Relaxed structures from a DFT study of gaseous Sn(NEtMe)3; name: tris(ethylmethylamido)tin

They can include metastable forms and fragments. An ion may have rearranged or come apart. Learned potentials proposed many of the starting structures.

The neutral form of Sn(NEtMe)3 (9 C, 24 H, 3 N and 1 Sn atoms, doublet), relaxed in ωB97X-D3(BJ):
37
pbc="F F F"
Sn 0.301 -0.341 0.42
C 2.927 -0.363 -2.969
C 2.602 -0.566 -1.489
N 1.607 0.371 -0.984
C 2.079 1.738 -0.867
H 2.014 -0.433 -3.58
H 3.384 0.621 -3.155
H 3.638 -1.13 -3.317
H 2.215 -1.592 -1.352
H 3.542 -0.512 -0.9
H 2.32 2.161 -1.859
H 2.991 1.832 -0.241
H 1.289 2.365 -0.429
C -0.474 1.574 3.534
C -0.093 2.086 2.143
N -0.665 1.35 1.027
C -2.099 1.49 0.877
H 0.004 2.179 4.322
H -0.15 0.528 3.66
H -1.562 1.613 3.697
H -0.388 3.151 2.051
H 1.007 2.067 2.045
H -2.36 2.555 0.723
H -2.438 0.925 -0.003
H -2.684 1.136 1.75
C -2.203 -2.202 1.318
C -1.857 -2.425 -0.148
N -1.067 -1.348 -0.721
C -0.767 -1.574 -2.123
H -1.301 -2.211 1.953
H -2.867 -2.999 1.686
H -2.712 -1.237 1.46
H -1.347 -3.406 -0.262
H -2.797 -2.509 -0.729
H -1.707 -1.656 -2.702
H -0.193 -2.507 -2.305
H -0.189 -0.731 -2.528

The cation of Sn(NEtMe)3 (9 C, 24 H, 3 N and 1 Sn atoms, charge +1, singlet), relaxed in ωB97X-D3(BJ):
37
pbc="F F F"
Sn -0.158 0.017 -0.09
C -1.232 2.973 -0.45
C -1.436 2.505 0.981
N -1.284 1.056 1.112
C -1.698 0.494 2.396
H -1.923 2.453 -1.135
H -1.427 4.051 -0.539
H -0.198 2.811 -0.797
H -0.748 3.035 1.667
H -2.46 2.754 1.31
H -1.137 0.945 3.233
H -2.773 0.679 2.56
H -1.533 -0.592 2.422
C 2.305 1.816 0.638
C 2.283 1.56 -0.86
N 1.36 0.483 -1.215
C 1.435 0.012 -2.596
H 1.338 2.196 1.008
H 3.056 2.577 0.895
H 2.565 0.896 1.19
H 2.032 2.487 -1.409
H 3.288 1.254 -1.198
H 2.433 -0.412 -2.799
H 0.687 -0.771 -2.786
H 1.255 0.834 -3.309
C 0.63 -3.838 0.39
C 0.208 -2.877 -0.716
N -0.718 -1.832 -0.265
C -2.036 -2.28 0.178
H 1.114 -3.297 1.219
H -0.225 -4.399 0.796
H 1.348 -4.574 -0.004
H 1.102 -2.39 -1.138
H -0.272 -3.43 -1.543
H -2.704 -1.42 0.335
H -2.489 -2.919 -0.598
H -1.989 -2.857 1.116

The anion of Sn(NEtMe)3 (9 C, 24 H, 3 N and 1 Sn atoms, charge -1, singlet), relaxed in ωB97X-D3(BJ):
37
pbc="F F F"
Sn 0.826 -0.039 1.221
C 2.443 -0.854 -2.782
C 2.358 -0.963 -1.253
N 1.875 0.236 -0.608
C 2.848 1.301 -0.596
H 1.453 -0.61 -3.2
H 3.146 -0.065 -3.097
H 2.786 -1.805 -3.231
H 1.669 -1.788 -1.002
H 3.365 -1.266 -0.87
H 3.061 1.707 -1.609
H 3.835 0.996 -0.167
H 2.471 2.142 0.011
C -2.276 1.815 2.24
C -0.832 2.342 2.154
N -0.071 1.874 1.024
C -0.499 2.429 -0.234
H -2.797 2.208 3.133
H -2.273 0.714 2.294
H -2.864 2.102 1.353
H -0.863 3.457 2.166
H -0.303 2.041 3.079
H -0.418 3.542 -0.236
H 0.143 2.044 -1.042
H -1.549 2.19 -0.517
C -1.645 -3.546 0.607
C -1.444 -2.104 1.098
N -0.586 -1.305 0.264
C -1.202 -0.905 -0.975
H -2.114 -3.571 -0.391
H -2.293 -4.119 1.295
H -0.671 -4.059 0.533
H -2.455 -1.639 1.218
H -1.008 -2.145 2.115
H -2.17 -0.369 -0.824
H -1.418 -1.761 -1.653
H -0.528 -0.226 -1.518
